Relaxed structures: La5Si3O

In La5Si3O, one O atom in 4 was replaced by B, N or Cl. All runs used one cell of 36 atoms, in which the atoms and the lattice relaxed.

La5Si3O (P63/mcm), relaxed in HSEsol:
{"group": "P6_3/mcm", "cell": {"a": 8.864, "c": 6.631}, "sites": [["La", "4d", "1/3", "2/3", 0], ["La", "6g", 0, 0.2289, 0.25], ["O", "2b", 0, 0, 0], ["Si", "6g", 0, 0.3998, 0.75]]}

B substituting for O in La5Si3O (P63/mcm), 1 in 4, relaxed in r2SCAN:
{"group": "P-31m", "cell": {"a": 8.936, "c": 13.78}, "sites": [["B", "1a", 0, 0, 0], ["La", "2c", "1/3", "2/3", 0], ["La", "2d", "1/3", "2/3", 0.5], ["La", "4h", "1/3", "2/3", 0.2503], ["La", "6k", 0, 0.2288, 0.1312], ["La", "6k", 0, 0.23, 0.6226], ["O", "1b", 0, 0, 0.5], ["O", "2e", 0, 0, 0.2616], ["Si", "6k", 0, 0.4004, 0.3777], ["Si", "6k", 0, 0.4052, 0.8715]]}

B substituting for O in La5Si3O (P63/mcm), 1 in 4, relaxed in PBEsol:
{"group": "P-31m", "cell": {"a": 8.84, "c": 13.368}, "sites": [["B", "1a", 0, 0, 0], ["La", "2c", "1/3", "2/3", 0], ["La", "2d", "1/3", "2/3", 0.5], ["La", "4h", "1/3", "2/3", 0.2505], ["La", "6k", 0, 0.2297, 0.6227], ["La", "6k", 0, 0.2299, 0.132], ["O", "1b", 0, 0, 0.5], ["O", "2e", 0, 0, 0.2595], ["Si", "6k", 0, 0.4021, 0.3776], ["Si", "6k", 0, 0.4044, 0.8725]]}

B substituting for O in La5Si3O (P63/mcm), 1 in 4, relaxed in HSE06:
{"group": "P-31m", "cell": {"a": 8.922, "c": 13.74}, "sites": [["B", "1a", 0, 0, 0], ["La", "2c", "1/3", "2/3", 0], ["La", "2d", "1/3", "2/3", 0.5], ["La", "4h", "1/3", "2/3", 0.2497], ["La", "6k", 0, 0.2291, 0.1306], ["La", "6k", 0, 0.2298, 0.6228], ["O", "1b", 0, 0, 0.5], ["O", "2e", 0, 0, 0.2631], ["Si", "6k", 0, 0.4012, 0.3775], ["Si", "6k", 0, 0.4048, 0.8716]]}

B substituting for O in La5Si3O (P63/mcm), 1 in 4, relaxed in HSEsol:
{"group": "P-31m", "cell": {"a": 8.859, "c": 13.579}, "sites": [["B", "1a", 0, 0, 0], ["La", "2c", "1/3", "2/3", 0], ["La", "2d", "1/3", "2/3", 0.5], ["La", "4h", "1/3", "2/3", 0.2498], ["La", "6k", 0, 0.2288, 0.132], ["La", "6k", 0, 0.2296, 0.6225], ["O", "1b", 0, 0, 0.5], ["O", "2e", 0, 0, 0.2617], ["Si", "6k", 0, 0.4016, 0.3775], ["Si", "6k", 0, 0.4049, 0.8714]]}

N substituting for O in La5Si3O (P63/mcm), 1 in 4, relaxed in r2SCAN:
{"group": "P-31m", "cell": {"a": 8.946, "c": 13.512}, "sites": [["La", "2c", "1/3", "2/3", 0], ["La", "2d", "1/3", "2/3", 0.5], ["La", "4h", "1/3", "2/3", 0.2498], ["La", "6k", 0, 0.2262, 0.1224], ["La", "6k", 0, 0.2291, 0.6251], ["N", "1a", 0, 0, 0], ["O", "1b", 0, 0, 0.5], ["O", "2e", 0, 0, 0.2532], ["Si", "6k", 0, 0.3992, 0.376], ["Si", "6k", 0, 0.4008, 0.8748]]}

N substituting for O in La5Si3O (P63/mcm), 1 in 4, relaxed in PBEsol:
{"group": "P-31m", "cell": {"a": 8.847, "c": 13.165}, "sites": [["La", "2c", "1/3", "2/3", 0], ["La", "2d", "1/3", "2/3", 0.5], ["La", "4h", "1/3", "2/3", 0.2499], ["La", "6k", 0, 0.2258, 0.1229], ["La", "6k", 0, 0.2288, 0.625], ["N", "1a", 0, 0, 0], ["O", "1b", 0, 0, 0.5], ["O", "2e", 0, 0, 0.2528], ["Si", "6k", 0, 0.401, 0.3761], ["Si", "6k", 0, 0.4022, 0.8748]]}

N substituting for O in La5Si3O (P63/mcm), 1 in 4, relaxed in HSE06:
{"group": "P-31m", "cell": {"a": 8.924, "c": 13.484}, "sites": [["La", "2c", "1/3", "2/3", 0], ["La", "2d", "1/3", "2/3", 0.5], ["La", "4h", "1/3", "2/3", 0.2499], ["La", "6k", 0, 0.2262, 0.1223], ["La", "6k", 0, 0.2291, 0.6252], ["N", "1a", 0, 0, 0], ["O", "1b", 0, 0, 0.5], ["O", "2e", 0, 0, 0.2536], ["Si", "6k", 0, 0.4, 0.3759], ["Si", "6k", 0, 0.4013, 0.8749]]}

N substituting for O in La5Si3O (P63/mcm), 1 in 4, relaxed in HSEsol:
{"group": "P-31m", "cell": {"a": 8.865, "c": 13.323}, "sites": [["La", "2c", "1/3", "2/3", 0], ["La", "2d", "1/3", "2/3", 0.5], ["La", "4h", "1/3", "2/3", 0.25], ["La", "6k", 0, 0.2257, 0.1227], ["La", "6k", 0, 0.2285, 0.6251], ["N", "1a", 0, 0, 0], ["O", "1b", 0, 0, 0.5], ["O", "2e", 0, 0, 0.2531], ["Si", "6k", 0, 0.4005, 0.376], ["Si", "6k", 0, 0.4018, 0.8748]]}

Cl substituting for O in La5Si3O (P63/mcm), 1 in 4, relaxed in r2SCAN:
{"group": "P-31m", "cell": {"a": 8.965, "c": 13.701}, "sites": [["Cl", "1a", 0, 0, 0], ["La", "2c", "1/3", "2/3", 0], ["La", "2d", "1/3", "2/3", 0.5], ["La", "4h", "1/3", "2/3", 0.2542], ["La", "6k", 0, 0.2306, 0.6207], ["La", "6k", 0, 0.2445, 0.1433], ["O", "1b", 0, 0, 0.5], ["O", "2e", 0, 0, 0.2574], ["Si", "6k", 0, 0.3959, 0.8711], ["Si", "6k", 0, 0.3974, 0.3762]]}

Cl substituting for O in La5Si3O (P63/mcm), 1 in 4, relaxed in PBEsol:
{"group": "P-31m", "cell": {"a": 8.87, "c": 13.316}, "sites": [["Cl", "1a", 0, 0, 0], ["La", "2c", "1/3", "2/3", 0], ["La", "2d", "1/3", "2/3", 0.5], ["La", "4h", "1/3", "2/3", 0.2543], ["La", "6k", 0, 0.2301, 0.6215], ["La", "6k", 0, 0.2447, 0.1417], ["O", "1b", 0, 0, 0.5], ["O", "2e", 0, 0, 0.2562], ["Si", "6k", 0, 0.3963, 0.8721], ["Si", "6k", 0, 0.3994, 0.3765]]}

Cl substituting for O in La5Si3O (P63/mcm), 1 in 4, relaxed in HSE06:
{"group": "P-31m", "cell": {"a": 8.944, "c": 13.675}, "sites": [["Cl", "1a", 0, 0, 0], ["La", "2c", "1/3", "2/3", 0], ["La", "2d", "1/3", "2/3", 0.5], ["La", "4h", "1/3", "2/3", 0.254], ["La", "6k", 0, 0.2305, 0.6209], ["La", "6k", 0, 0.2437, 0.1428], ["O", "1b", 0, 0, 0.5], ["O", "2e", 0, 0, 0.2569], ["Si", "6k", 0, 0.3967, 0.8707], ["Si", "6k", 0, 0.3984, 0.3762]]}

Cl substituting for O in La5Si3O (P63/mcm), 1 in 4, relaxed in HSEsol:
{"group": "P-31m", "cell": {"a": 8.886, "c": 13.491}, "sites": [["Cl", "1a", 0, 0, 0], ["La", "2c", "1/3", "2/3", 0], ["La", "2d", "1/3", "2/3", 0.5], ["La", "4h", "1/3", "2/3", 0.254], ["La", "6k", 0, 0.2298, 0.6212], ["La", "6k", 0, 0.2433, 0.142], ["O", "1b", 0, 0, 0.5], ["O", "2e", 0, 0, 0.2565], ["Si", "6k", 0, 0.3968, 0.8712], ["Si", "6k", 0, 0.3989, 0.3762]]}
